Relaxed structures: Yb3Si5 on AlGaAs2(001)

The contact is strained to fit the semiconductor's face, in one or more orientations, and the learned potential PET-MAD chose the terminations. DFT then relaxed each cell, with the semiconductor's middle held.

A periodic cell with two interfaces (Al24As54Ga24Si40Yb30), relaxed in r2SCAN:
172
Lattice="0 8.0294 0 -12.0441 0 0 -4.015 4.0059 38.9808" pbc="T T T"
As -10.037 0 0
As -6.022 0 0
As -2.007 0 0
As -10.037 4.015 0
As -6.022 4.015 0
As -2.007 4.015 0
Al -10.037 2.007 1.411
Al -6.022 2.007 1.411
Al -2.007 2.007 1.411
Al -10.037 6.022 1.411
Al -6.022 6.022 1.411
Al -2.007 6.022 1.411
As -12.044 2.007 2.822
As -8.029 2.007 2.822
As -4.015 2.007 2.822
As -12.044 6.022 2.822
As -8.029 6.022 2.822
As -4.015 6.022 2.822
Ga -12.044 4.015 4.245
Ga -8.029 4.015 4.245
Ga -4.015 4.015 4.245
Ga -12.044 8.029 4.245
Ga -8.029 8.029 4.245
Ga -4.015 8.029 4.245
As -10.037 4.013 5.698
As -6.023 4.013 5.698
As -2.004 4.013 5.68
As -10.036 8.028 5.698
As -6.024 8.028 5.681
As -2.006 8.028 5.699
Al -10.036 2.006 7.135
Al -6.019 1.993 7.122
Al -2.007 2.02 7.122
Al -10.036 6.02 7.135
Al -6.019 6.033 7.122
Al -2.007 6.006 7.122
As -12.046 2.001 8.574
As -8.026 2.009 8.574
As -4.013 2.006 8.556
As -12.046 6.022 8.574
As -8.025 6.015 8.574
As -4.013 6.018 8.556
Ga -12.06 4.012 10.014
Ga -7.868 4.011 10.022
Ga -4.175 4.011 9.995
Ga -12.203 8.026 10.022
Ga -8.009 8.026 10.012
Ga -3.861 8.026 9.993
As -10.002 4.01 11.51
As -2.062 4.01 11.493
As -10.067 8.024 11.514
As -5.964 8.024 11.49
As -6.025 4.01 11.658
As -2.009 8.025 11.655
Yb -4.022 2.003 12.734
Yb -4.021 6.016 12.734
Yb -12.053 2.007 12.784
Yb -8.025 1.983 12.786
Yb -12.053 6.011 12.784
Yb -8.026 6.035 12.786
Si -10.014 4.008 13.967
Si -2.066 4.008 13.971
Si -10.054 8.023 13.987
Si -5.986 8.023 13.986
Si -4.205 4.009 14.942
Si -3.819 8.024 14.917
Si -7.868 4.008 14.963
Si -12.2 8.023 14.983
Si -12.065 4.009 15.086
Si -8.02 8.023 15.134
Yb -10.04 2.011 16.122
Yb -10.04 6.005 16.122
Yb -6.045 1.978 16.185
Yb -1.988 2.031 16.181
Yb -6.045 6.038 16.186
Yb -1.988 5.986 16.181
Si -4.023 8.023 17.247
Si -8.174 4.008 17.335
Si -4.006 4.008 17.277
Si -11.858 4.008 17.419
Si -11.834 8.023 17.362
Si -8.324 8.023 17.498
Si -6.065 4.008 18.417
Si -6.091 8.023 18.388
Si -1.949 8.023 18.354
Si -1.964 4.008 18.458
Yb -4.019 6.027 19.526
Yb -4.019 10.018 19.526
Yb -12.089 2.013 19.573
Yb -7.971 2.04 19.58
Yb -12.089 6.003 19.573
Yb -7.971 5.975 19.58
Si -10.022 8.022 20.339
Si -10.041 4.008 20.496
Si -14.021 8.022 20.672
Si -6.041 8.022 20.696
Si -5.857 4.008 20.783
Si -2.195 4.008 20.812
Si -12.045 4.008 21.785
Si -8.028 4.007 21.801
Si -11.964 8.022 21.801
Si -8.123 8.022 21.802
Si -4.001 8.023 21.816
Yb -10.036 6.015 22.844
Yb -10.036 10.03 22.844
Yb -13.984 6.055 22.951
Yb -6.104 6.054 22.968
Yb -13.984 9.989 22.951
Yb -6.104 9.99 22.968
Si -4.029 4.007 23.715
Si -11.931 4.007 24.124
Si -8.15 4.007 24.129
Si -11.852 8.022 24.148
Si -8.155 8.022 24.089
Si -4.175 8.022 24.12
Si -14.113 4.007 25.056
Si -5.983 4.007 25.128
Si -14.029 8.022 25.075
Yb -4.013 6.001 26.248
Yb -4.013 10.042 26.248
Yb -12.052 6.006 26.326
Yb -8.018 6.067 26.308
Yb -12.052 10.038 26.326
Yb -8.018 9.976 26.308
As -10.029 4.006 27.495
As -14.072 8.021 27.544
As -10.052 8.021 27.507
As -5.987 8.021 27.458
As -14.066 4.006 27.553
As -6.013 4.006 27.586
Al -10.031 6.008 29.009
Al -6.022 6.127 29.035
Al -6.022 9.914 29.035
Al -10.031 10.034 29.009
Al -14.056 6.011 29.067
Al -14.056 10.031 29.067
As -8.03 6.018 30.449
As -8.03 10.024 30.449
As -12.035 6.014 30.451
As -4.023 6.014 30.462
As -12.035 10.028 30.451
As -4.023 10.028 30.462
Ga -12.048 4.006 31.876
Ga -8.021 4.006 31.862
Ga -4.018 4.006 31.89
Ga -12.046 8.021 31.876
Ga -8.035 8.021 31.872
Ga -4.009 8.021 31.894
As -14.051 4.006 33.307
As -10.032 4.006 33.298
As -6.026 4.006 33.308
As -14.046 8.021 33.311
As -10.039 8.021 33.307
As -6.026 8.021 33.306
Al -14.052 6.013 34.725
Al -10.037 6.013 34.725
Al -6.022 6.013 34.725
Al -14.052 10.028 34.725
Al -10.037 10.028 34.725
Al -6.022 10.028 34.725
As -12.044 6.013 36.136
As -8.03 6.013 36.136
As -4.015 6.013 36.136
As -12.044 10.028 36.136
As -8.03 10.028 36.136
As -4.015 10.028 36.136
Ga -12.044 4.006 37.559
Ga -8.03 4.006 37.559
Ga -4.015 4.006 37.559
Ga -12.044 8.021 37.559
Ga -8.03 8.021 37.559
Ga -4.015 8.021 37.559

A periodic cell with two interfaces (Al24As54Ga24Si40Yb30), relaxed in r2SCAN:
172
Lattice="8.0294 0 0 0 12.0441 0 4.0073 -4.0214 38.9718" pbc="T T T"
As 2.007 0 0
As 6.022 0 0
As 2.007 4.015 0
As 6.022 4.015 0
As 2.007 8.029 0
As 6.022 8.029 0
Al 2.007 2.007 1.411
Al 6.022 2.007 1.411
Al 2.007 6.022 1.411
Al 6.022 6.022 1.411
Al 2.007 10.037 1.411
Al 6.022 10.037 1.411
As 4.015 2.007 2.822
As 8.029 2.007 2.822
As 4.015 6.022 2.822
As 8.029 6.022 2.822
As 4.015 10.037 2.822
As 8.029 10.037 2.822
Ga 4.015 0 4.245
Ga 8.029 0 4.245
Ga 4.015 4.015 4.245
Ga 8.029 4.015 4.245
Ga 4.015 8.029 4.245
Ga 8.029 8.029 4.245
As 2.007 0.002 5.696
As 6.022 -0.005 5.687
As 2.007 4.015 5.687
As 6.022 4.008 5.696
As 2.007 8.022 5.691
As 6.022 8.032 5.691
Al 2.007 2.018 7.132
Al 6.021 1.992 7.132
Al 2.007 6.015 7.13
Al 6.021 6.026 7.123
Al 2.007 10.028 7.123
Al 6.021 10.039 7.13
As 4.014 2.003 8.567
As 8.029 2.003 8.567
As 4.016 6.011 8.57
As 8.026 6.01 8.57
As 4.011 10.04 8.57
As 8.031 10.04 8.57
Ga 3.887 0.002 10.021
Ga 8.153 0.002 10.021
Ga 4.139 4.004 10.02
Ga 7.902 4.004 10.02
Ga 4.013 8.025 10.005
Ga 8.027 8.025 10.005
As 6.02 -0.045 11.516
As 2.006 4.049 11.516
As 2.006 -0.005 11.624
As 6.02 4.009 11.624
As 2.005 8.013 11.558
As 6.02 8.035 11.558
Yb 4.013 2.001 12.741
Yb 8.027 2.001 12.741
Yb 4.033 6.005 12.816
Yb 8.006 6.005 12.817
Yb 3.991 10.041 12.817
Yb 8.048 10.041 12.817
Si 6.019 0.059 13.938
Si 2.005 3.942 13.938
Si 2.005 8.043 13.99
Si 6.02 8.002 13.99
Si 2.005 1.788 14.961
Si 6.019 2.213 14.961
Si 6.019 5.877 15.036
Si 2.004 10.168 15.036
Si 2.004 5.99 15.117
Si 6.019 10.055 15.116
Yb 4.012 8.023 16.147
Yb 8.026 8.023 16.147
Yb 4.037 -0.028 16.202
Yb 8.001 -0.028 16.202
Yb 3.986 4.029 16.202
Yb 8.052 4.029 16.202
Si 2.004 2.011 17.285
Si 6.019 1.99 17.284
Si 2.004 6.206 17.442
Si 6.019 6.178 17.391
Si 6.019 9.84 17.442
Si 2.004 9.867 17.391
Si 2.004 -0.045 18.437
Si 6.019 4.046 18.437
Si 6.019 -0.053 18.468
Si 2.004 4.054 18.468
Yb 4.002 -1.945 19.619
Yb 8.035 -1.945 19.62
Yb 4.011 2.001 19.553
Yb 8.026 2.001 19.553
Yb 4.02 5.947 19.619
Yb 8.017 5.947 19.619
Si 6.019 8.032 20.469
Si 10.033 8.014 20.469
Si 10.033 0.146 20.79
Si 6.018 0.156 20.812
Si 10.033 3.845 20.813
Si 6.019 3.856 20.79
Si 6.019 -2.031 21.802
Si 10.033 -2.035 21.8
Si 6.019 6.037 21.8
Si 10.033 6.033 21.802
Yb 4.011 8.023 22.856
Yb 8.026 8.023 22.856
Yb 4.008 -0.111 22.966
Yb 8.029 -0.111 22.966
Yb 4.014 4.114 22.966
Yb 8.022 4.114 22.966
Si 6.019 2 23.75
Si 10.034 2.003 23.75
Si 6.019 -2.159 24.158
Si 10.033 -2.158 24.158
Si 6.019 6.161 24.158
Si 10.033 6.163 24.159
Si 6.018 0.027 25.081
Si 10.033 0.026 25.083
Si 6.019 3.978 25.084
Si 10.033 3.976 25.081
Yb 4.011 2.001 26.171
Yb 8.026 2.001 26.171
Yb 4.01 -1.982 26.312
Yb 8.027 -1.982 26.312
Yb 4.012 5.985 26.312
Yb 8.025 5.985 26.312
As 6.018 8.024 27.415
As 10.033 8.024 27.415
As 6.019 -0.031 27.573
As 10.034 -0.03 27.575
As 6.018 4.033 27.575
As 10.033 4.034 27.573
Al 6.017 -2.152 29.024
Al 10.032 -2.151 29.025
Al 6.018 2.002 29.013
Al 10.032 2.002 29.013
Al 6.017 6.155 29.025
Al 10.032 6.156 29.024
As 4.01 -2.018 30.438
As 8.024 -2.018 30.438
As 4.01 2.001 30.433
As 8.025 2.001 30.433
As 4.01 6.021 30.438
As 8.025 6.021 30.438
Ga 4.009 -0.009 31.862
Ga 8.024 -0.01 31.862
Ga 4.009 4.012 31.862
Ga 8.023 4.012 31.862
Ga 4.009 8.023 31.875
Ga 8.024 8.023 31.875
As 6.016 -0.007 33.292
As 10.031 -0.007 33.292
As 6.016 4.008 33.292
As 10.031 4.008 33.292
As 6.016 8.023 33.301
As 10.031 8.023 33.301
Al 6.015 -2.014 34.716
Al 10.029 -2.014 34.716
Al 6.015 2.001 34.716
Al 10.029 2.001 34.716
Al 6.015 6.015 34.716
Al 10.029 6.015 34.716
As 4.007 -2.014 36.128
As 8.022 -2.014 36.128
As 4.007 2.001 36.128
As 8.022 2.001 36.128
As 4.007 6.015 36.128
As 8.022 6.015 36.128
Ga 4.007 -0.007 37.55
Ga 8.022 -0.007 37.55
Ga 4.007 4.008 37.55
Ga 8.022 4.008 37.55
Ga 4.007 8.023 37.55
Ga 8.022 8.023 37.55
